Relaxed crystal structures

CuAsO4 (C2/c), relaxed in r2SCAN+U:
{"group": "C2/c", "cell": {"a": 7.703, "b": 5.879, "c": 7.194, "beta": 96.86}, "sites": [["Cu", "4c", 0.25, 0.25, 0], ["As", "4e", 0, 0.0642, 0.25], ["O", "8f", 0.0269, 0.2293, 0.0608], ["O", "8f", 0.1931, 0.0773, 0.7908]]}

CuPO4 (C2/c), relaxed in r2SCAN+U:
{"group": "C2/c", "cell": {"a": 7.46, "b": 5.68, "c": 7.092, "beta": 98.1}, "sites": [["Cu", "4c", 0.25, 0.25, 0], ["P", "4e", 0, 0.0796, 0.25], ["O", "8f", 0.0263, 0.2331, 0.076], ["O", "8f", 0.1773, 0.0622, 0.7933]]}

AgAsO4 (C2/c), relaxed in r2SCAN+U:
{"group": "C2/c", "cell": {"a": 8.082, "b": 5.83, "c": 7.669, "beta": 96.44}, "sites": [["Ag", "4c", 0.25, 0.25, 0], ["As", "4e", 0, 0.0721, 0.25], ["O", "8f", 0.0198, 0.236, 0.0698], ["O", "8f", 0.1814, 0.0772, 0.7801]]}

AuAsO4 (C2/c), relaxed in r2SCAN+U:
{"group": "C2/c", "cell": {"a": 8.031, "b": 5.879, "c": 7.849, "beta": 96.33}, "sites": [["Au", "4c", 0.25, 0.25, 0], ["As", "4e", 0, 0.0658, 0.25], ["O", "8f", 0.0212, 0.2291, 0.0743], ["O", "8f", 0.1808, 0.0861, 0.7826]]}

PdSeO4 (C2/c), relaxed in r2SCAN+U:
{"group": "C2/c", "cell": {"a": 7.961, "b": 5.883, "c": 7.925, "beta": 96.81}, "sites": [["Pd", "4c", 0.25, 0.25, 0], ["Se", "4e", 0, 0.0712, 0.25], ["O", "8f", 0.0186, 0.2311, 0.0799], ["O", "8f", 0.1766, 0.0809, 0.7827]]}
